Relaxed point defects in Cu2InBSe4 (I-4)

Each is one defect in a periodic cell, named by the atoms that it adds and removes. Nearby atoms may have rearranged, and its site needn't be the most stable one. Unless it was free, the lattice is the bulk crystal's, which may come from another functional.

One interstitial Co atom (B6CoCu12In6Se24, charge +3), loosely relaxed in r2SCAN:
49
Lattice="2.7566 -8.2697 -5.4174 2.7566 8.2697 -5.4174 8.2697 -2.7566 5.4174" pbc="T T T"
Cu 5.54 -0.022 -10.767
Se 7.037 -1.115 -9.286
Cu 5.496 -2.739 -8.134
B 8.346 -0.047 -8.045
Se 3.916 -1.296 -6.98
Se 7.209 1.329 -6.993
Se 3.866 4.195 -6.981
Se 9.44 -1.369 -6.918
In 5.542 0.058 -5.459
In 5.553 -5.501 -5.445
Cu 8.214 -2.788 -5.435
Cu 2.819 -2.639 -5.369
In 5.494 5.49 -5.436
In 10.96 -0.019 -5.327
Se 4.205 -3.909 -3.899
Se 9.754 -3.822 -3.907
Se 6.814 -1.596 -3.912
Se 12.373 -1.611 -3.857
Se 4.147 1.629 -3.923
Se 9.683 1.665 -3.876
Se 6.81 3.864 -3.903
Se 6.992 -7.147 -3.812
Cu 8.201 -5.263 -2.86
B 5.507 -2.718 -2.762
Cu 8.285 -0.019 -2.778
B 5.466 2.759 -2.77
Cu 2.768 -5.485 -2.706
B 11.07 -2.714 -2.691
Cu 2.75 0.014 -2.745
Cu 8.223 5.394 -2.655
Se 6.613 -4.016 -1.573
Se 4.331 -1.456 -1.59
Se 9.916 -1.397 -1.574
Se 6.643 1.424 -1.634
Se 4.36 4.07 -1.599
Se 1.159 1.39 -1.503
Se 9.933 4.086 -1.522
Se 9.933 -6.965 -1.404
Cu 5.517 -0.015 -0.161
In 8.311 -2.741 -0.085
In 8.217 2.812 -0.095
Cu 5.53 -5.478 -0.029
Cu 10.972 0.065 0.014
Se 9.562 -4.344 1.536
Se 9.478 1.144 1.545
Se 6.907 -1.266 1.621
Co 6.687 1.032 1.751
B 8.265 -5.5 2.701
B 8.28 -0.03 2.803

One interstitial Co atom (B6CoCu12In6Se24, charge +1, atomic moments summing to 1.9 μB), loosely relaxed in r2SCAN:
49
Lattice="2.7566 -8.2697 -5.4174 2.7566 8.2697 -5.4174 8.2697 -2.7566 5.4174" pbc="T T T"
Cu 5.511 -0.005 -10.799
Se 6.942 -1.194 -9.26
Cu 5.445 -2.836 -8.15
B 8.121 -0.221 -7.858
Se 3.936 -1.326 -6.953
Se 7.191 1.303 -6.93
Se 3.906 4.219 -6.947
Se 9.384 -1.448 -6.707
In 5.432 -5.449 -5.525
Cu 2.769 -2.734 -5.413
In 5.529 0.001 -5.397
Cu 2.791 2.77 -5.423
Cu 8.168 -3.007 -5.305
Se 7.06 -6.783 -4.088
Se 4.197 -3.88 -3.881
Se 9.815 -3.883 -3.856
Se 6.857 -1.643 -3.886
Se 4.209 1.615 -3.892
Se 9.76 1.62 -3.856
Se 6.857 3.855 -3.922
Se 12.415 -1.606 -3.812
Cu 2.727 0.036 -2.757
Cu 8.331 -0.04 -2.75
Cu 8.261 5.456 -2.771
Cu 2.784 -5.476 -2.696
Cu 8.382 -5.388 -2.678
B 5.529 -2.745 -2.725
B 11.088 -2.738 -2.669
B 5.536 2.736 -2.736
Se 6.655 -4.057 -1.557
Se 4.375 -1.422 -1.606
Se 1.087 1.421 -1.561
Se 6.727 1.438 -1.634
Se 4.38 4.053 -1.618
Se 9.888 -6.939 -1.53
Se 9.924 -1.438 -1.526
Se 9.907 4.077 -1.529
Cu 5.506 0.062 -0.142
Cu 5.616 -5.53 0.002
In 2.807 -2.767 -0.031
In 8.264 -2.754 -0.027
In 8.274 2.742 -0.018
In 8.345 -8.253 0.081
Se 9.581 -4.349 1.525
Se 6.895 -1.136 1.521
Se 9.538 1.08 1.516
Co 4.104 -0.744 1.838
B 8.304 -5.486 2.723
B 8.224 0.003 2.73

One interstitial Co atom (B6CoCu12In6Se24, charge -1), loosely relaxed in r2SCAN:
49
Lattice="2.7566 -8.2697 -5.4174 2.7566 8.2697 -5.4174 8.2697 -2.7566 5.4174" pbc="T T T"
Se 7.037 -1.059 -9.349
Cu 5.696 -2.515 -8.032
Se 3.909 -1.286 -6.974
Se 7.153 1.363 -6.998
Se 3.836 4.207 -6.994
Se 9.371 -1.281 -6.935
In 5.468 -5.499 -5.414
Cu 8.303 -2.813 -5.421
Cu 2.752 -2.678 -5.38
In 5.549 0.028 -5.45
Se 9.802 -3.949 -3.966
Se 4.105 1.603 -4.002
Se 6.711 3.859 -3.975
Se 6.877 -7.053 -3.885
Se 4.187 -3.849 -3.867
Se 6.828 -1.64 -3.929
Se 12.384 -1.615 -3.946
Se 9.682 1.646 -3.908
B 11.083 -2.763 -2.799
Cu 2.729 0.003 -2.751
B 5.385 2.747 -2.815
B 5.569 -8.198 -2.729
Cu 2.725 -5.479 -2.742
Cu 8.315 -5.438 -2.708
B 5.518 -2.726 -2.705
Cu 8.224 0.022 -2.749
Cu 8.051 5.257 -2.591
Se 9.891 -1.488 -1.72
Se 6.561 1.468 -1.694
Se 4.399 -1.385 -1.556
Se 4.361 4.066 -1.553
Se 9.914 -6.898 -1.487
Se 6.694 -3.987 -1.53
Se 1.114 1.422 -1.518
Se 9.819 4.002 -1.506
In 2.731 -2.723 -0.098
Cu 10.755 -0.027 -0.067
In 8.267 -8.228 -0.004
Cu 5.546 -5.457 -0.048
Cu 5.709 0.056 0.016
In 8.277 2.495 0.01
In 8.223 -2.507 0.051
Co 8.25 -0.008 0.806
Se 9.508 -4.314 1.51
Se 9.862 1.249 1.746
Se 6.634 -1.232 1.806
B 8.236 -5.479 2.687
B 8.224 -0.005 2.77
Cu 8.255 -2.795 5.365

One interstitial Co atom (B6CoCu12In6Se24, charge -3), loosely relaxed in r2SCAN:
49
Lattice="2.7566 -8.2697 -5.4174 2.7566 8.2697 -5.4174 8.2697 -2.7566 5.4174" pbc="T T T"
Se 7.041 -1.058 -9.373
Cu 5.452 2.752 -8.164
Cu 5.851 -2.51 -7.943
Se 4.052 -1.37 -6.98
Se 7.106 1.335 -6.963
Se 3.82 4.249 -7.037
Se 9.316 -1.304 -6.904
In 5.484 -5.516 -5.384
Cu 2.731 -2.583 -5.368
In 10.999 0.019 -5.414
Cu 8.324 -2.862 -5.311
In 5.497 0.031 -5.316
Se 9.924 -4.108 -4.074
Se 3.951 1.765 -4.143
Se 12.421 -1.67 -4.012
Se 6.665 3.868 -3.997
Se 6.884 -7.084 -3.858
Se 4.128 -3.868 -3.891
Se 6.837 -1.68 -3.858
Se 9.652 1.599 -3.823
B 11.211 -2.952 -2.887
Cu 2.716 0.042 -2.905
B 5.236 2.789 -2.876
B 5.544 -8.198 -2.703
Cu 8.361 -5.448 -2.721
B 5.489 -2.782 -2.741
Cu 8.023 5.243 -2.628
Cu 8.547 0.12 -1.834
Se 6.376 1.485 -1.832
Se 10.109 -1.756 -1.719
Se 4.377 -1.372 -1.635
Se 9.826 4.008 -1.552
Se 6.658 -4.027 -1.537
Se 1.174 1.433 -1.528
Se 4.362 4.08 -1.517
Se 9.911 -6.881 -1.407
Cu 10.484 0.267 -0.25
In 8.043 -2.268 -0.158
In 8.339 2.26 -0.243
In 2.749 -2.697 -0.148
Cu 5.547 -5.519 -0.005
Cu 5.804 -0.03 -0.043
Co 8.248 -0.004 0.854
Se 9.402 -4.2 1.383
Se 6.595 -1.216 1.916
Se 9.792 1.341 1.941
B 8.254 -5.414 2.597
B 8.388 0.155 2.834
Cu 8.292 -2.807 5.292

One interstitial Co atom (B6CoCu12In6Se24, charge -2, atomic moments summing to 1 μB), loosely relaxed in r2SCAN:
49
Lattice="2.7566 -8.2697 -5.4174 2.7566 8.2697 -5.4174 8.2697 -2.7566 5.4174" pbc="T T T"
Se 7.036 -1.056 -9.365
Cu 5.443 2.762 -8.157
Cu 5.831 -2.491 -7.917
Se 4.003 -1.355 -6.967
Se 7.093 1.344 -6.961
Se 3.817 4.245 -7.014
Se 9.314 -1.282 -6.894
In 5.49 -5.507 -5.381
In 10.994 0.026 -5.401
Cu 8.312 -2.848 -5.304
In 5.512 0.011 -5.338
Se 9.923 -4.105 -4.089
Se 3.968 1.724 -4.128
Se 12.404 -1.65 -3.993
Se 6.662 3.86 -3.967
Se 4.133 -3.885 -3.891
Se 6.863 -7.067 -3.846
Se 6.833 -1.65 -3.839
Se 9.662 1.625 -3.824
B 11.174 -2.935 -2.889
Cu 2.735 0.017 -2.892
Cu 8.364 -5.435 -2.751
B 5.243 2.76 -2.847
B 5.531 -8.193 -2.702
B 5.49 -2.776 -2.743
Cu 7.992 5.263 -2.58
Cu 8.659 0.253 -1.838
Se 6.377 1.514 -1.761
Se 10.044 -1.73 -1.735
Se 6.659 -4.042 -1.556
Se 4.342 -1.398 -1.646
Se 1.196 1.434 -1.555
Se 9.863 4.069 -1.564
Se 9.899 -6.927 -1.479
Se 4.358 4.086 -1.51
In 8.412 2.318 -0.257
Cu 10.551 0.17 -0.212
In 2.749 -2.716 -0.118
In 8.165 -2.432 -0.061
Cu 5.597 0.054 -0.057
Cu 5.529 -5.5 -0.002
Cu 10.99 -5.432 0.011
Co 8.174 -0.009 0.844
Se 9.48 -4.268 1.412
Se 6.501 -1.315 1.635
Se 9.823 1.363 1.908
B 8.261 -5.417 2.617
B 8.511 0.193 2.841
Cu 8.301 -2.766 5.314

One interstitial Co atom (B6CoCu12In6Se24, atomic moments summing to 1 μB), loosely relaxed in r2SCAN:
49
Lattice="2.7566 -8.2697 -5.4174 2.7566 8.2697 -5.4174 8.2697 -2.7566 5.4174" pbc="T T T"
Se 6.761 -1.285 -9.254
Cu 5.312 -2.855 -8.134
B 8.104 -0.296 -8.07
Se 7.217 1.233 -7
Se 3.89 -1.308 -6.898
Se 3.944 4.248 -6.931
Se 9.447 -1.536 -6.731
In 5.471 -5.475 -5.484
Cu 2.746 -2.759 -5.386
Cu 13.732 -2.761 -5.389
In 5.559 0.021 -5.425
In 11.062 -0.046 -5.376
Cu 2.795 2.793 -5.435
Cu 8.148 -3.021 -5.306
Se 7.251 -6.698 -4.162
Se 6.841 3.85 -3.963
Se 4.193 -3.895 -3.867
Se 6.839 -1.646 -3.889
Se 4.202 1.615 -3.909
Se 9.782 1.625 -3.895
Se 9.824 -3.861 -3.837
Se 12.422 -1.579 -3.793
Cu 8.346 -0.037 -2.805
B 5.531 2.745 -2.759
Cu 2.801 -5.479 -2.651
B 5.514 -2.749 -2.717
B 11.091 -2.716 -2.663
Cu 2.728 0.042 -2.741
Cu 8.226 5.416 -2.743
Cu 8.422 -5.343 -2.624
Se 6.762 1.453 -1.686
Se 4.385 -1.409 -1.59
Se 4.361 4.063 -1.639
Se 9.881 -6.966 -1.505
Se 6.638 -4.063 -1.537
Se 9.907 -1.425 -1.524
Se 1.089 1.419 -1.543
Se 9.9 4.062 -1.543
Cu 5.596 0.041 -0.177
Cu 5.578 -5.585 -0.035
In 2.798 -2.662 0.043
In 8.241 -2.741 -0.001
In 8.259 2.753 -0.014
Se 9.585 -4.344 1.536
Se 9.504 1.064 1.518
Se 6.854 -1.148 1.559
Co 4.303 -0.513 2.029
B 8.313 -5.502 2.728
B 8.205 -0.018 2.732

One interstitial Co atom (B6CoCu12In6Se24, charge +2, atomic moments summing to 1.1 μB), loosely relaxed in r2SCAN:
49
Lattice="2.7566 -8.2697 -5.4174 2.7566 8.2697 -5.4174 8.2697 -2.7566 5.4174" pbc="T T T"
Cu 5.51 -0.024 -10.797
Se 6.963 -1.2 -9.275
Cu 5.458 -2.823 -8.151
B 8.119 -0.254 -7.858
Se 3.895 4.204 -6.962
Se 3.933 -1.327 -6.948
Se 7.201 1.287 -6.95
Se 9.4 -1.459 -6.707
In 5.417 -5.435 -5.524
Cu 2.759 -2.741 -5.414
In 5.525 0.007 -5.408
Cu 2.775 2.767 -5.423
Cu 8.165 -2.997 -5.296
In 11.099 0.002 -5.338
Se 7.115 -6.76 -4.111
Se 4.18 -3.877 -3.871
Se 9.82 -3.872 -3.863
Se 6.846 -1.633 -3.881
Se 4.198 1.62 -3.896
Se 9.745 1.629 -3.868
Se 6.855 3.859 -3.919
Se 12.425 -1.619 -3.817
Cu 8.347 -0.031 -2.753
Cu 2.792 -5.491 -2.696
Cu 8.391 -5.363 -2.688
B 5.516 -2.741 -2.721
B 11.094 -2.734 -2.67
Cu 2.728 0.035 -2.738
B 5.522 2.74 -2.743
Se 6.648 -4.066 -1.558
Se 4.363 -1.432 -1.585
Se 1.077 1.42 -1.555
Se 6.73 1.436 -1.648
Se 4.383 4.065 -1.618
Se 9.863 -6.941 -1.529
Se 9.914 -1.446 -1.529
Se 9.899 4.075 -1.528
Cu 5.514 0.075 -0.16
Cu 5.593 -5.537 -0.012
In 2.791 -2.797 -0.036
In 8.257 -2.765 -0.016
In 8.281 2.729 -0.009
Se 9.587 -4.356 1.54
Se 6.885 -1.117 1.528
Se 9.543 1.081 1.532
Co 4.178 -0.695 1.876
Cu 5.521 -2.814 2.645
B 8.29 -5.485 2.723
B 8.222 0.01 2.736

One interstitial Co atom (B6CoCu12In6Se24, charge +1, atomic moments summing to 1.9 μB), loosely relaxed in HSE06:
49
Lattice="2.7566 -8.2697 -5.4174 2.7566 8.2697 -5.4174 8.2697 -2.7566 5.4174" pbc="T T T"
Cu 5.527 0.006 -10.808
Se 6.995 -1.187 -9.271
Cu 5.442 -2.827 -8.161
B 8.127 -0.237 -7.838
Se 3.933 -1.304 -6.96
Se 3.869 4.199 -6.988
Se 7.185 1.271 -6.934
Se 9.387 -1.428 -6.703
In 5.457 -5.441 -5.52
Cu 2.759 -2.738 -5.416
In 5.529 -0.01 -5.394
Cu 2.763 2.752 -5.412
Cu 8.156 -3.003 -5.277
Se 7.041 -6.78 -4.065
Se 4.222 -3.875 -3.876
Se 9.842 -3.882 -3.852
Se 6.818 -1.635 -3.863
Se 4.243 1.627 -3.891
Se 9.769 1.628 -3.874
Se 6.828 3.9 -3.912
Se 12.392 -1.614 -3.826
Cu 8.338 -0.042 -2.753
Cu 2.796 -5.487 -2.719
Cu 8.389 -5.379 -2.672
B 5.52 -2.748 -2.705
B 11.092 -2.74 -2.676
Cu 2.744 0.031 -2.742
B 5.535 2.765 -2.74
Cu 8.307 5.429 -2.728
Se 6.742 1.495 -1.661
Se 6.643 -4.047 -1.556
Se 4.379 -1.448 -1.555
Se 1.096 1.458 -1.57
Se 4.385 4.064 -1.624
Se 9.881 -6.972 -1.54
Se 9.916 -1.481 -1.531
Se 9.931 4.045 -1.52
Cu 5.55 0.114 -0.161
In 2.762 -2.822 -0.071
Cu 5.58 -5.516 0.01
In 8.251 -2.769 -0.015
In 8.275 2.744 -0.01
In 8.347 -8.256 0.075
Se 9.559 -4.354 1.536
Se 6.903 -1.126 1.527
Se 9.508 1.084 1.523
Co 4.114 -0.755 1.811
B 8.289 -5.493 2.706
B 8.218 -0.005 2.719

One interstitial Co atom (B6CoCu12In6Se24, atomic moments summing to 1 μB), relaxed in HSE06:
49
Lattice="2.7566 -8.2697 -5.4174 2.7566 8.2697 -5.4174 8.2697 -2.7566 5.4174" pbc="T T T"
Se 6.852 -1.243 -9.279
Cu 5.355 -2.828 -8.173
B 8.153 -0.275 -8.036
Se 7.212 1.201 -6.991
Se 3.917 4.228 -6.964
Se 3.899 -1.299 -6.918
Se 9.421 -1.541 -6.707
In 5.461 -5.444 -5.505
Cu 2.742 -2.751 -5.388
Cu 13.755 -2.762 -5.409
In 11.061 -0.06 -5.378
In 5.548 0.006 -5.427
Cu 2.773 2.772 -5.423
Cu 8.119 -3.044 -5.274
Se 7.246 -6.647 -4.204
Se 6.806 3.861 -3.962
Se 4.213 -3.882 -3.865
Se 6.807 -1.646 -3.872
Se 4.226 1.61 -3.908
Se 9.791 1.62 -3.907
Se 9.839 -3.878 -3.825
Se 12.397 -1.61 -3.804
Co 7.136 -8.693 -3.302
Cu 8.355 -0.046 -2.794
B 5.526 2.751 -2.768
Cu 2.818 -5.507 -2.683
B 5.505 -2.746 -2.704
B 11.093 -2.732 -2.666
Cu 2.74 0.029 -2.73
Cu 8.234 5.404 -2.697
Cu 8.404 -5.339 -2.585
Se 6.759 1.485 -1.702
Se 4.36 4.057 -1.666
Se 4.377 -1.441 -1.564
Se 1.089 1.456 -1.555
Se 9.88 -6.987 -1.502
Se 6.622 -4.036 -1.528
Se 9.906 -1.47 -1.525
Se 9.906 4.024 -1.544
Cu 5.628 0.058 -0.186
Cu 5.55 -5.573 -0.03
In 2.755 -2.713 0.002
In 8.228 -2.74 0.004
In 8.245 2.754 -0.019
Se 9.546 -4.351 1.54
Se 9.483 1.073 1.509
Se 6.879 -1.13 1.569
B 8.295 -5.516 2.712
B 8.208 -0.005 2.729

One interstitial Co atom (B6CoCu12In6Se24, charge -1), loosely relaxed in HSE06:
49
Lattice="2.7566 -8.2697 -5.4174 2.7566 8.2697 -5.4174 8.2697 -2.7566 5.4174" pbc="T T T"
Se 7.056 -1.054 -9.35
Cu 5.694 -2.522 -8.048
Se 3.909 -1.261 -6.977
Se 7.148 1.339 -6.998
Se 3.845 4.244 -7.005
Se 9.373 -1.25 -6.943
In 5.474 -5.504 -5.418
Cu 8.295 -2.813 -5.424
Cu 2.746 -2.677 -5.384
In 5.539 0.031 -5.443
Se 9.812 -3.94 -3.951
Se 4.131 1.61 -3.981
Se 6.693 3.849 -3.965
Se 6.849 -7.057 -3.88
Se 4.217 -3.849 -3.877
Se 6.801 -1.632 -3.928
Se 12.354 -1.612 -3.935
Se 9.711 1.647 -3.909
B 11.074 -2.761 -2.791
Cu 8.237 0.014 -2.758
B 5.404 2.732 -2.799
B 5.562 -8.199 -2.732
Cu 2.728 -5.473 -2.744
Cu 8.308 -5.437 -2.697
B 5.519 -2.727 -2.711
Cu 2.724 0.003 -2.749
Cu 8.046 5.26 -2.592
Se 9.884 -1.506 -1.701
Se 6.585 1.479 -1.674
Se 4.395 -1.416 -1.567
Se 4.36 4.035 -1.565
Se 9.915 -6.925 -1.499
Se 6.693 -3.952 -1.53
Se 1.109 1.446 -1.521
Se 9.818 3.975 -1.513
Cu 5.545 -5.452 -0.051
In 2.738 -2.725 -0.088
Cu 10.799 -0.027 -0.082
Cu 10.996 5.471 -0.052
In 8.28 -8.232 -0.011
Cu 5.666 0.054 0.012
In 8.285 2.507 0.039
In 8.221 -2.509 0.068
Co 8.256 -0.011 0.823
Se 9.484 -4.308 1.505
Se 9.851 1.239 1.715
Se 6.649 -1.232 1.784
B 8.237 -5.473 2.679
B 8.221 -0.014 2.77

One interstitial Co atom (B6CoCu12In6Se24, charge -2, atomic moments summing to 1.1 μB), loosely relaxed in HSE06:
49
Lattice="2.7566 -8.2697 -5.4174 2.7566 8.2697 -5.4174 8.2697 -2.7566 5.4174" pbc="T T T"
Se 7.073 -1.045 -9.36
Cu 5.46 2.772 -8.142
Cu 5.861 -2.457 -7.902
Se 4.002 -1.334 -6.956
Se 7.099 1.314 -6.959
Se 3.837 4.302 -7.029
Se 9.317 -1.269 -6.881
In 5.509 -5.526 -5.382
In 10.993 0.009 -5.376
Cu 8.317 -2.873 -5.277
In 5.5 0.024 -5.336
Se 9.986 -4.128 -4.099
Se 4 1.754 -4.127
Se 6.654 3.862 -3.95
Se 4.155 -3.89 -3.921
Se 12.369 -1.655 -3.943
Se 6.854 -7.082 -3.833
Se 6.809 -1.642 -3.85
Se 9.693 1.647 -3.832
B 11.168 -2.955 -2.87
Cu 2.702 0.072 -2.908
Cu 8.388 -5.432 -2.785
B 5.472 -2.774 -2.777
B 5.255 2.778 -2.841
B 5.542 -8.2 -2.689
Cu 8.001 5.306 -2.565
Cu 8.617 0.2 -1.961
Se 10.025 -1.746 -1.702
Se 4.3 -1.436 -1.698
Se 6.374 1.511 -1.749
Se 6.622 -4.049 -1.619
Se 9.861 4.059 -1.568
Se 1.171 1.454 -1.504
Se 4.357 4.064 -1.506
Se 9.882 -6.949 -1.444
Cu 10.578 0.253 -0.263
In 8.47 2.255 -0.302
In 2.766 -2.716 -0.101
In 8.091 -2.489 -0.135
Cu 5.501 0.007 -0.098
Cu 5.524 -5.493 -0.012
Cu 10.983 -5.407 0.021
Co 8.321 -0.06 0.92
Se 9.436 -4.234 1.4
Se 6.519 -1.343 1.566
Se 9.801 1.381 1.991
B 8.264 -5.393 2.615
B 8.516 0.23 2.933
Cu 8.27 -2.774 5.362

One interstitial Co atom (B6CoCu12In6Se24, charge +3), loosely relaxed in HSE06:
49
Lattice="2.7566 -8.2697 -5.4174 2.7566 8.2697 -5.4174 8.2697 -2.7566 5.4174" pbc="T T T"
Cu 5.562 0.001 -10.734
Se 7.069 -1.128 -9.277
Cu 5.465 -2.735 -8.159
B 8.331 -0.069 -8.032
Se 3.91 -1.285 -6.977
Se 7.201 1.289 -6.993
Se 3.865 4.222 -6.973
Se 9.431 -1.351 -6.898
In 5.534 0.035 -5.45
In 5.6 -5.458 -5.428
Cu 8.19 -2.788 -5.401
Cu 2.799 -2.693 -5.42
In 5.497 5.462 -5.417
In 10.959 -0.03 -5.321
Se 4.217 -3.916 -3.904
Se 9.769 -3.848 -3.898
Se 6.785 -1.587 -3.885
Se 4.188 1.648 -3.925
Se 9.723 1.669 -3.87
Se 6.803 3.854 -3.888
Se 6.97 -7.159 -3.801
Se 12.334 -1.621 -3.847
Cu 8.109 -5.196 -2.907
B 5.487 -2.716 -2.762
Cu 2.78 -0.002 -2.793
B 5.469 2.763 -2.753
Cu 2.759 -5.497 -2.697
B 11.06 -2.73 -2.67
Cu 8.294 -0.012 -2.742
Cu 8.199 5.417 -2.649
Se 4.305 -1.497 -1.599
Se 9.919 -1.431 -1.555
Se 6.669 1.484 -1.577
Se 4.358 4.08 -1.624
Se 10.001 4.123 -1.568
Se 9.949 -7.095 -1.497
Se 6.577 -3.98 -1.548
Se 1.265 1.365 -1.462
Cu 5.462 -0.01 -0.227
In 8.286 -2.726 -0.068
In 8.278 2.916 -0.149
Cu 5.514 -5.518 -0.018
Cu 10.958 0.077 0.032
Se 9.554 -4.35 1.495
Se 9.36 1.12 1.535
Co 6.644 1.131 1.63
Se 6.967 -1.192 1.692
B 8.301 -5.498 2.683
B 8.37 -0.146 2.869

One interstitial Co atom (B6CoCu12In6Se24, charge -3), relaxed in HSE06:
49
Lattice="2.7566 -8.2697 -5.4174 2.7566 8.2697 -5.4174 8.2697 -2.7566 5.4174" pbc="T T T"
Se 7.078 -1.034 -9.396
Cu 5.89 -2.482 -7.95
Se 4.057 -1.347 -6.989
Se 7.104 1.328 -6.974
Se 3.815 4.266 -7.038
Se 9.297 -1.277 -6.909
In 5.483 -5.508 -5.376
Cu 8.325 -2.858 -5.277
In 5.504 0.038 -5.338
Se 9.984 -4.114 -4.093
Se 3.976 1.742 -4.128
Se 12.392 -1.658 -4.004
Se 6.627 3.845 -3.993
Se 4.164 -3.842 -3.9
Se 6.86 -7.048 -3.831
Se 6.825 -1.639 -3.845
Se 9.683 1.586 -3.84
B 11.216 -2.948 -2.892
Cu 2.688 0.03 -2.896
B 5.24 2.773 -2.862
Cu 2.7 -5.498 -2.757
B 5.546 -8.188 -2.706
Cu 8.413 -5.418 -2.728
B 5.491 -2.76 -2.738
Cu 8.027 5.243 -2.663
Cu 8.501 0.028 -1.918
Se 6.366 1.482 -1.807
Se 10.09 -1.805 -1.696
Se 4.357 -1.402 -1.642
Se 9.812 3.967 -1.564
Se 6.651 -3.993 -1.55
Se 1.177 1.455 -1.511
Se 4.369 4.06 -1.509
Se 9.948 -6.901 -1.402
Cu 10.514 0.226 -0.272
In 8.372 2.191 -0.263
In 2.748 -2.718 -0.138
In 8.008 -2.262 -0.108
In 8.253 -8.257 -0.026
Cu 5.554 -5.505 -0.013
Cu 5.671 -0.009 -0.014
Cu 10.99 -5.315 0.061
Co 8.272 -0.015 0.92
Se 9.361 -4.202 1.393
Se 6.547 -1.2 1.871
Se 9.824 1.34 1.948
B 8.244 -5.429 2.597
B 8.493 0.21 2.874
Cu 8.242 -2.813 5.279
